Relaxed structures: Fm-3m TiN(100) on P-6m2 ZrTe(10-10)

8 cells of TiN(100) on 5 of ZrTe(10-10), with [010] along [2-423]; the film is strained by +2.3% and +0.0% in the plane and −0.2% along its normal. The learned potential PET-MAD placed the film on the substrate, for up to three pairs of terminations. DFT then relaxed up to 6 Å on each side of the interface, with the rest of the substrate held and the rest of the film rigid, and the same atoms of each slab alone.

The interface (48 N, 20 Te, 48 Ti and 20 Zr atoms), relaxed in r2SCAN+rVV10:
136
Lattice="-7.5708 3.8735 0 -3.7854 -7.747 0 0 0 38.4" pbc="T T F"
Zr -9.476 -3.872 7.04
Zr -5.69 -3.872 7.04
Zr -1.905 -3.872 7.04
Zr -5.69 0.001 7.04
Zr -1.905 0.001 7.04
Te -3.796 -5.81 7.791
Te -7.581 -1.937 7.791
Te -3.796 -1.937 7.791
Te -7.581 1.937 7.791
Te -3.796 1.937 7.791
Zr -7.574 -3.875 10
Zr -3.788 -3.875 10
Zr -7.574 -0.001 10
Zr -3.788 -0.001 10
Zr -0.003 -0.001 10
Te -5.681 -5.811 11.116
Te -9.466 -1.938 11.116
Te -5.681 -1.938 11.116
Te -1.895 -1.938 11.116
Te -5.681 1.936 11.116
Zr -9.468 -3.874 13.307
Zr -5.68 -3.873 13.308
Zr -1.893 -3.874 13.306
Zr -5.677 -0.002 13.308
Zr -1.889 -0.002 13.307
Te -3.787 -5.808 14.386
Te -7.576 -1.936 14.38
Te -3.781 -1.938 14.38
Te -7.57 1.933 14.386
Te -3.786 1.935 14.39
Zr -7.569 -3.863 16.531
Zr -3.789 -3.867 16.532
Zr -7.563 -0.007 16.535
Zr -3.787 -0.013 16.532
Zr -7.568 3.873 16.523
Te -5.678 -1.943 17.725
Te -5.701 -5.857 17.786
Te -1.851 -1.962 17.786
Te -9.502 -1.905 17.786
Te -5.651 1.981 17.786
N -3.79 -7.706 20.76
Ti -5.685 -6.687 20.825
N -7.577 -5.768 20.812
N -4.724 -4.778 20.806
N -1.899 -3.833 20.81
N -8.502 -2.879 20.811
Ti -10.364 -1.879 20.831
Ti -1.002 -1.914 20.83
N -2.865 -0.912 20.808
N -6.644 0.988 20.809
Ti -5.683 2.897 20.83
Ti -6.633 -3.803 20.899
Ti -3.816 -2.87 20.9
N -5.684 -1.893 20.86
Ti -7.553 -0.921 20.901
Ti -4.736 0.016 20.9
Ti -3.795 -7.706 22.884
N -5.682 -6.731 22.853
Ti -7.572 -5.769 22.912
N -2.84 -5.771 22.855
N -9.471 -4.806 22.854
Ti -4.723 -4.843 22.912
N -6.628 -3.831 22.875
Ti -1.897 -3.831 22.918
Ti -8.56 -2.888 22.914
N -3.792 -2.862 22.875
Ti -5.685 -1.895 22.946
N -0.958 -1.894 22.855
N -7.575 -0.928 22.877
Ti -2.804 -0.899 22.912
N -4.739 0.042 22.875
Ti -6.649 1.05 22.913
N -3.79 -7.705 25.014
Ti -5.693 -6.735 24.975
N -7.578 -5.769 25.023
Ti -2.835 -5.756 24.976
Ti -9.459 -4.802 24.975
N -4.735 -4.802 25.023
Ti -6.622 -3.817 24.985
N -1.9 -3.832 25.026
N -8.525 -2.867 25.024
Ti -3.799 -2.854 24.986
N -5.683 -1.895 25.04
Ti -0.96 -1.908 24.976
Ti -7.569 -0.937 24.987
N -2.844 -0.925 25.023
Ti -4.746 0.028 24.985
N -6.631 1.013 25.024
Ti -3.792 -7.706 27.117
N -5.682 -6.737 27.09
Ti -7.578 -5.769 27.117
N -2.843 -5.769 27.09
N -9.468 -4.801 27.09
Ti -4.739 -4.8 27.117
N -6.629 -3.832 27.09
Ti -1.9 -3.832 27.117
Ti -8.524 -2.864 27.117
N -3.79 -2.864 27.09
Ti -5.685 -1.895 27.117
N -0.951 -1.895 27.09
N -7.575 -0.927 27.09
Ti -2.846 -0.927 27.117
N -4.736 0.041 27.09
Ti -6.631 1.01 27.117
N -3.79 -7.706 29.21
Ti -5.684 -6.738 29.191
N -7.575 -5.769 29.21
Ti -2.845 -5.77 29.191
Ti -9.47 -4.801 29.191
N -4.736 -4.801 29.21
Ti -6.631 -3.833 29.191
N -1.897 -3.833 29.21
N -8.522 -2.864 29.21
Ti -3.792 -2.865 29.191
N -5.683 -1.896 29.21
Ti -0.953 -1.896 29.191
Ti -7.577 -0.928 29.191
N -2.844 -0.928 29.21
Ti -4.738 0.04 29.191
N -6.629 1.009 29.21
Ti -3.79 -7.707 31.18
Ti -7.575 -5.771 31.18
Ti -4.736 -4.802 31.18
Ti -1.897 -3.834 31.18
Ti -8.521 -2.865 31.18
Ti -5.682 -1.897 31.18
Ti -2.843 -0.929 31.18
Ti -6.629 1.008 31.18
N -5.681 -6.736 31.35
N -2.841 -5.768 31.35
N -9.466 -4.799 31.35
N -6.627 -3.831 31.35
N -3.788 -2.862 31.35
N -0.949 -1.894 31.35
N -7.573 -0.926 31.35
N -4.734 0.043 31.35

The strained slab of Fm-3m TiN(100) alone (48 N and 48 Ti atoms), relaxed in r2SCAN+rVV10:
96
Lattice="-7.5708 3.8735 0 -3.7854 -7.747 0 0 0 24" pbc="T T F"
N -3.791 -7.705 6.703
N -7.576 -5.768 6.703
N -4.737 -4.8 6.703
N -1.898 -3.831 6.703
N -8.523 -2.863 6.703
N -5.683 -1.895 6.703
N -2.844 -0.926 6.703
N -6.63 1.011 6.703
Ti -5.684 -6.736 6.86
Ti -2.844 -5.768 6.86
Ti -9.469 -4.801 6.86
Ti -6.631 -3.831 6.861
Ti -3.792 -2.864 6.861
Ti -0.953 -1.895 6.86
Ti -7.576 -0.926 6.86
Ti -4.738 0.041 6.86
N -5.683 -6.736 8.832
N -2.845 -5.768 8.832
N -9.469 -4.8 8.832
N -6.63 -3.831 8.832
N -3.791 -2.863 8.832
N -0.952 -1.895 8.832
N -7.576 -0.926 8.832
N -4.737 0.042 8.832
Ti -3.792 -7.704 8.88
Ti -7.576 -5.77 8.88
Ti -4.737 -4.802 8.88
Ti -1.898 -3.832 8.88
Ti -8.523 -2.862 8.88
Ti -5.684 -1.893 8.88
Ti -2.844 -0.924 8.88
Ti -6.63 1.01 8.88
Ti -5.684 -6.736 10.929
Ti -2.844 -5.767 10.929
Ti -9.468 -4.799 10.929
Ti -6.631 -3.831 10.929
Ti -3.791 -2.863 10.929
Ti -0.953 -1.895 10.929
Ti -7.577 -0.927 10.929
Ti -4.737 0.043 10.929
N -3.791 -7.705 10.977
N -7.576 -5.768 10.977
N -4.737 -4.799 10.976
N -1.898 -3.831 10.977
N -8.523 -2.863 10.977
N -5.683 -1.895 10.976
N -2.844 -0.926 10.976
N -6.63 1.011 10.976
N -5.682 -6.736 13.04
N -2.843 -5.767 13.04
N -9.467 -4.799 13.04
N -6.628 -3.831 13.04
N -3.789 -2.862 13.04
N -0.95 -1.894 13.04
N -7.575 -0.926 13.04
N -4.736 0.043 13.04
Ti -3.792 -7.704 13.068
Ti -7.577 -5.767 13.068
Ti -4.738 -4.799 13.068
Ti -1.899 -3.831 13.068
Ti -8.524 -2.862 13.068
Ti -5.685 -1.894 13.068
Ti -2.846 -0.925 13.068
Ti -6.631 1.011 13.068
Ti -5.684 -6.737 15.141
Ti -2.845 -5.768 15.141
Ti -9.469 -4.8 15.141
Ti -6.63 -3.832 15.141
Ti -3.791 -2.863 15.141
Ti -0.952 -1.895 15.141
Ti -7.577 -0.926 15.141
Ti -4.738 0.042 15.141
N -3.79 -7.705 15.16
N -7.575 -5.768 15.16
N -4.736 -4.8 15.16
N -1.897 -3.831 15.16
N -8.521 -2.863 15.16
N -5.682 -1.894 15.16
N -2.843 -0.926 15.16
N -6.629 1.011 15.16
Ti -3.789 -7.706 17.13
Ti -7.575 -5.769 17.13
Ti -4.736 -4.801 17.13
Ti -1.897 -3.832 17.13
Ti -8.521 -2.864 17.13
Ti -5.682 -1.895 17.13
Ti -2.843 -0.927 17.13
Ti -6.628 1.01 17.13
N -5.68 -6.734 17.3
N -2.841 -5.766 17.3
N -9.466 -4.798 17.3
N -6.627 -3.829 17.3
N -3.788 -2.861 17.3
N -0.949 -1.893 17.3
N -7.573 -0.924 17.3
N -4.734 0.044 17.3
